Relaxed structures from a DFT study of gaseous GaH(NEtMe); name: (ethylmethylamido)hydridogallium

They can include metastable forms and fragments. An ion may have rearranged or come apart. Learned potentials proposed many of the starting structures.

The neutral form of GaH(NEtMe) (3 C, 1 Ga, 9 H and 1 N atoms, doublet), relaxed in ωB97X-D3(BJ):
14
pbc="F F F"
Ga 0.659 0.532 -1.934
H 2.144 0.427 -2.516
C -1.937 0.447 -0.147
C -0.714 -0.062 0.601
N 0.499 -0.036 -0.194
C 1.657 -0.522 0.534
H -2.137 -0.162 -1.043
H -2.829 0.407 0.497
H -1.799 1.492 -0.471
H -0.569 0.544 1.519
H -0.905 -1.097 0.952
H 2.557 -0.486 -0.099
H 1.855 0.087 1.437
H 1.518 -1.57 0.865

The cation of GaH(NEtMe) (3 C, 1 Ga, 9 H and 1 N atoms, charge +1, singlet), relaxed in ωB97X-D3(BJ):
14
pbc="F F F"
Ga 0.581 0.41 -1.655
H 0.65 0.848 -3.103
C -1.687 0.415 -0.373
C -0.681 -0.082 0.654
N 0.637 -0.118 0.014
C 1.778 -0.567 0.81
H -1.749 -0.274 -1.245
H -2.714 0.478 0.013
H -1.443 1.447 -0.711
H -0.653 0.589 1.529
H -0.952 -1.09 1.009
H 2.701 -0.546 0.214
H 1.915 0.09 1.684
H 1.616 -1.599 1.16

The anion of GaH(NEtMe) (3 C, 1 Ga, 9 H and 1 N atoms, charge -1, singlet), relaxed in ωB97X-D3(BJ):
14
pbc="F F F"
Ga 0.119 -1.217 2.31
H -0.607 -2.721 1.903
C 1.208 1.162 -0.694
C 0.096 0.979 0.352
N -0.293 -0.386 0.599
C -1.011 -0.98 -0.499
H 0.909 0.771 -1.682
H 2.113 0.618 -0.376
H 1.469 2.229 -0.822
H -0.781 1.593 0.031
H 0.448 1.413 1.305
H -1.358 -1.983 -0.208
H -0.406 -1.101 -1.427
H -1.906 -0.378 -0.793
